Relaxed structures: P63/mmc MgMoN2(10-10) on Cm ScAl3N4(010) [wurtzite (11-20)]

2 cells of MgMoN2(10-10) on 1 of ScAl3N4(010), with [1-210] along [001]; the film is strained by −3.7% and −3.8% in the plane and +1.8% along its normal. The learned potential PET-MAD placed the film on the substrate, for up to three pairs of terminations. DFT then relaxed up to 6 Å on each side of the interface, with the rest of the substrate held and the rest of the film rigid, and the same atoms of each slab alone.

The interface (36 Al, 36 Mg, 36 Mo, 120 N and 12 Sc atoms), relaxed in r2SCAN+rVV10:
240
Lattice="5.592 0 0 0.0003 10.1111 0 0 0 57.6" pbc="T T F"
Sc 2.716 4.989 7.168
N 4.553 9.406 7.25
N 2.858 1.934 7.535
N 4.642 4.471 7.452
N 2.779 6.927 7.53
Al 3.014 0.13 7.619
Al 4.484 2.709 7.746
Al 4.407 7.66 7.653
Sc 0.026 10.06 8.845
N 1.727 4.414 8.863
Al 5.574 5.096 8.942
N 0.006 2.033 9.04
Al 1.829 2.548 8.99
N 0.002 7.06 8.997
Al 1.869 7.601 8.985
N 2.005 9.515 8.983
Sc 2.772 5.04 10.521
N 4.581 9.48 10.521
Al 2.841 0.035 10.589
N 2.82 2.008 10.594
Al 4.686 2.615 10.631
N 4.776 4.523 10.586
N 2.784 7.117 10.609
Al 4.636 7.603 10.615
N 0.002 2.079 12.175
Al 1.863 2.544 12.175
N 1.758 4.414 12.175
Al 0.037 5.108 12.175
N 0.039 7.068 12.175
Al 1.907 7.681 12.175
N 1.998 9.583 12.175
Sc 0.002 10.11 12.175
Al 2.833 0.052 13.776
N 2.835 2.012 13.776
Al 4.702 2.625 13.776
N 4.794 4.527 13.776
Sc 2.797 5.054 13.776
N 2.798 7.134 13.776
Al 4.659 7.6 13.776
N 4.554 9.47 13.776
N 0.002 2.079 15.377
Al 1.863 2.544 15.377
N 1.758 4.414 15.377
Al 0.037 5.108 15.377
N 0.039 7.068 15.377
Al 1.907 7.681 15.377
N 1.998 9.583 15.377
Sc 0.002 10.11 15.377
Al 2.833 0.052 16.977
N 2.835 2.012 16.977
Al 4.702 2.625 16.977
N 4.794 4.527 16.977
Sc 2.797 5.054 16.977
N 2.798 7.134 16.977
Al 4.659 7.6 16.977
N 4.554 9.47 16.977
N 0.002 2.079 18.578
Al 1.863 2.544 18.578
N 1.758 4.414 18.578
Al 0.037 5.108 18.578
N 0.039 7.068 18.578
Al 1.907 7.681 18.578
N 1.998 9.583 18.578
Sc 0.002 10.11 18.578
Al 2.831 0.048 20.173
N 2.819 2.019 20.163
Al 4.693 2.601 20.166
N 4.785 4.509 20.16
Sc 2.787 5.009 20.226
N 2.802 7.087 20.151
Al 4.647 7.607 20.163
N 4.569 9.486 20.22
N 5.568 2.021 21.749
Al 1.81 2.534 21.727
Al 1.882 7.62 21.71
N 1.979 9.516 21.728
Al 5.589 5.104 21.758
N 0.003 7.07 21.756
N 1.737 4.416 21.88
Sc 5.574 10.048 21.895
N 2.8 1.921 23.246
Al 4.63 2.569 23.336
N 4.682 4.48 23.282
N 2.762 7.045 23.35
Al 2.777 10.101 23.337
Al 4.595 7.556 23.388
N 4.491 9.431 23.549
Sc 2.7 4.936 23.598
Al 1.616 7.807 24.587
Al 1.712 2.203 24.726
Al 5.529 5.101 24.842
N 0.057 6.931 24.818
N 1.72 9.611 24.811
N 5.496 1.937 24.858
N 1.553 4.076 25.173
Sc 5.379 10.096 25.264
Mo 5.489 3.387 26.792
Mo 2.673 3.503 26.828
N 1.331 2.093 27.518
N 4.097 2.134 27.566
N 4.088 4.674 27.64
N 1.259 4.693 27.679
Mg 2.705 0.803 28.387
Mg 5.478 6.016 28.413
Mg 5.507 0.875 28.52
Mg 2.687 5.983 28.474
Mo 1.301 3.397 29.335
Mo 4.098 3.394 29.329
N 1.294 7.189 29.347
N 4.09 7.188 29.343
N 1.304 9.731 29.337
N 4.101 9.731 29.324
Mo 2.697 8.458 30.121
Mo 5.495 8.458 30.12
N 2.7 2.132 30.16
N 5.5 2.135 30.18
N 2.697 4.653 30.178
N 5.494 4.653 30.175
Mg 1.309 0.861 31.013
Mg 4.092 0.861 31.008
Mg 1.296 5.931 31.01
Mg 4.098 5.931 31.009
Mo 2.699 3.393 31.87
Mo 5.494 3.394 31.873
N 2.698 7.198 31.875
N 5.494 7.198 31.877
N 2.7 9.705 31.878
N 5.494 9.705 31.876
N 1.301 2.129 32.725
N 4.097 2.128 32.724
N 1.3 4.659 32.723
N 4.096 4.659 32.724
Mo 1.3 8.45 32.725
Mo 4.096 8.45 32.725
Mg 2.699 0.867 33.579
Mg 5.495 0.867 33.579
Mg 2.698 5.922 33.581
Mg 5.494 5.922 33.581
Mo 1.3 3.394 34.425
Mo 4.096 3.394 34.425
N 1.3 7.188 34.445
N 4.096 7.188 34.445
N 1.302 9.712 34.442
N 4.098 9.712 34.442
N 2.699 2.133 35.276
N 5.495 2.133 35.276
N 2.698 4.656 35.279
N 5.494 4.656 35.279
Mo 2.699 8.45 35.295
Mo 5.495 8.45 35.295
Mg 1.301 0.867 36.141
Mg 4.097 0.867 36.141
Mg 1.3 5.922 36.142
Mg 4.096 5.922 36.142
Mo 2.699 3.394 36.987
Mo 5.495 3.394 36.987
N 2.698 7.188 37.006
N 5.494 7.188 37.006
N 2.7 9.712 37.004
N 5.495 9.712 37.004
N 1.301 2.133 37.838
N 4.097 2.133 37.838
N 1.3 4.656 37.84
N 4.096 4.656 37.84
Mo 1.3 8.45 37.856
Mo 4.096 8.45 37.856
Mg 2.699 0.867 38.702
Mg 5.495 0.867 38.702
Mg 2.698 5.922 38.704
Mg 5.494 5.922 38.704
Mo 1.3 3.394 39.548
Mo 4.096 3.394 39.548
N 1.3 7.188 39.568
N 4.096 7.188 39.568
N 1.302 9.712 39.566
N 4.098 9.712 39.566
N 2.699 2.133 40.4
N 5.495 2.133 40.4
N 2.698 4.656 40.402
N 5.494 4.656 40.402
Mo 2.699 8.45 40.418
Mo 5.495 8.45 40.418
Mg 1.301 0.867 41.264
Mg 4.097 0.867 41.264
Mg 1.3 5.922 41.265
Mg 4.096 5.922 41.265
Mo 2.699 3.394 42.11
Mo 5.495 3.394 42.11
N 2.698 7.188 42.13
N 5.494 7.188 42.13
N 2.7 9.712 42.127
N 5.495 9.712 42.127
N 1.301 2.133 42.961
N 4.097 2.133 42.961
N 1.3 4.656 42.963
N 4.096 4.656 42.963
Mo 1.3 8.45 42.98
Mo 4.096 8.45 42.98
Mg 2.699 0.867 43.826
Mg 5.495 0.867 43.826
Mg 2.698 5.922 43.827
Mg 5.494 5.922 43.827
Mo 1.3 3.394 44.672
Mo 4.096 3.394 44.672
N 1.3 7.188 44.691
N 4.096 7.188 44.691
N 1.302 9.712 44.689
N 4.098 9.712 44.689
N 2.7 2.146 45.507
N 5.496 2.146 45.507
N 2.699 4.644 45.509
N 5.495 4.644 45.509
Mo 2.699 8.449 45.533
Mo 5.495 8.449 45.533
Mg 1.301 0.88 46.384
Mg 4.097 0.88 46.384
Mg 1.3 5.91 46.385
Mg 4.096 5.91 46.385
N 2.698 7.194 47.236
N 5.494 7.194 47.236
N 2.698 9.706 47.236
N 5.494 9.706 47.236
Mo 2.701 3.394 47.264
Mo 5.497 3.394 47.264
N 1.3 2.135 48.057
N 4.096 2.135 48.057
N 1.299 4.654 48.058
N 4.095 4.654 48.058
Mo 1.3 8.45 48.06
Mo 4.096 8.45 48.06
Mg 2.697 0.947 48.967
Mg 5.493 0.947 48.967
Mg 2.697 5.843 48.967
Mg 5.493 5.843 48.967
N 1.299 7.141 49.836
N 4.095 7.141 49.836
N 1.299 9.754 49.83
N 4.095 9.754 49.83
Mo 2.694 8.448 50.49
Mo 5.49 8.448 50.49

The strained slab of P63/mmc MgMoN2(10-10) alone (36 Mg, 36 Mo and 72 N atoms), relaxed in r2SCAN+rVV10:
144
Lattice="5.592 0 0 0.0003 10.1111 0 0 0 38.4" pbc="T T F"
Mo 2.68 3.285 7.357
Mo 5.476 3.285 7.357
N 1.282 1.997 8.075
N 4.079 1.996 8.075
N 1.283 4.574 8.075
N 4.079 4.574 8.075
Mg 2.68 0.689 8.926
Mg 5.476 0.689 8.926
Mg 2.681 5.881 8.926
Mg 5.477 5.881 8.926
Mo 1.283 3.285 9.817
Mo 4.079 3.285 9.817
N 1.283 7.068 9.836
N 4.079 7.068 9.836
N 1.283 9.613 9.836
N 4.079 9.613 9.836
Mo 2.681 8.341 10.619
Mo 5.477 8.341 10.619
N 2.681 2.033 10.655
N 5.477 2.033 10.655
N 2.681 4.537 10.655
N 5.477 4.537 10.655
Mg 1.282 0.746 11.501
Mg 4.078 0.746 11.501
Mg 1.283 5.824 11.501
Mg 4.079 5.824 11.501
Mo 2.681 3.285 12.361
Mo 5.477 3.285 12.361
N 2.681 7.085 12.371
N 5.477 7.085 12.371
N 2.681 9.597 12.37
N 5.477 9.597 12.37
N 1.283 2.022 13.211
N 4.079 2.022 13.211
N 1.282 4.548 13.212
N 4.079 4.548 13.212
Mo 1.283 8.341 13.22
Mo 4.079 8.341 13.22
Mg 2.681 0.758 14.071
Mg 5.477 0.758 14.071
Mg 2.68 5.813 14.073
Mg 5.476 5.813 14.073
Mo 1.283 3.285 14.917
Mo 4.079 3.285 14.917
N 1.282 7.079 14.937
N 4.078 7.079 14.937
N 1.284 9.603 14.934
N 4.08 9.603 14.934
N 2.681 2.024 15.768
N 5.477 2.024 15.768
N 2.68 4.547 15.771
N 5.476 4.547 15.771
Mo 2.681 8.341 15.787
Mo 5.477 8.341 15.787
Mg 1.283 0.758 16.633
Mg 4.079 0.758 16.633
Mg 1.282 5.813 16.634
Mg 4.078 5.813 16.634
Mo 2.681 3.285 17.479
Mo 5.477 3.285 17.479
N 2.68 7.079 17.498
N 5.476 7.079 17.498
N 2.682 9.603 17.496
N 5.478 9.603 17.496
N 1.283 2.024 18.33
N 4.079 2.024 18.33
N 1.282 4.547 18.332
N 4.078 4.547 18.332
Mo 1.283 8.341 18.349
Mo 4.079 8.341 18.349
Mg 2.681 0.758 19.195
Mg 5.477 0.758 19.195
Mg 2.68 5.813 19.196
Mg 5.476 5.813 19.196
Mo 1.283 3.285 20.041
Mo 4.079 3.285 20.041
N 1.282 7.079 20.06
N 4.078 7.079 20.06
N 1.284 9.603 20.058
N 4.08 9.603 20.058
N 2.681 2.024 20.892
N 5.477 2.024 20.892
N 2.68 4.547 20.894
N 5.476 4.547 20.894
Mo 2.681 8.341 20.91
Mo 5.477 8.341 20.91
Mg 1.283 0.758 21.756
Mg 4.079 0.758 21.756
Mg 1.282 5.813 21.758
Mg 4.078 5.813 21.758
Mo 2.681 3.285 22.602
Mo 5.477 3.285 22.602
N 2.68 7.079 22.622
N 5.476 7.079 22.622
N 2.682 9.603 22.619
N 5.478 9.603 22.619
N 1.283 2.024 23.453
N 4.079 2.024 23.453
N 1.282 4.547 23.456
N 4.078 4.547 23.456
Mo 1.283 8.341 23.472
Mo 4.079 8.341 23.472
Mg 2.681 0.758 24.318
Mg 5.477 0.758 24.318
Mg 2.68 5.813 24.319
Mg 5.476 5.813 24.319
Mo 1.283 3.285 25.164
Mo 4.079 3.285 25.164
N 1.282 7.079 25.183
N 4.078 7.079 25.183
N 1.284 9.603 25.181
N 4.08 9.603 25.181
N 2.682 2.037 25.999
N 5.478 2.037 25.999
N 2.681 4.535 26.001
N 5.477 4.535 26.001
Mo 2.681 8.34 26.025
Mo 5.477 8.34 26.025
Mg 1.283 0.771 26.876
Mg 4.079 0.771 26.876
Mg 1.283 5.801 26.877
Mg 4.079 5.801 26.877
N 2.68 7.085 27.728
N 5.476 7.085 27.728
N 2.68 9.597 27.728
N 5.476 9.597 27.728
Mo 2.684 3.285 27.757
Mo 5.48 3.285 27.757
N 1.282 2.026 28.549
N 4.078 2.026 28.549
N 1.281 4.545 28.551
N 4.077 4.545 28.551
Mo 1.282 8.341 28.552
Mo 4.078 8.341 28.552
Mg 2.68 0.838 29.459
Mg 5.476 0.838 29.459
Mg 2.679 5.734 29.46
Mg 5.475 5.734 29.46
N 1.281 7.032 30.328
N 4.077 7.032 30.328
N 1.281 9.645 30.322
N 4.077 9.645 30.322
Mo 2.677 8.339 30.982
Mo 5.473 8.339 30.982
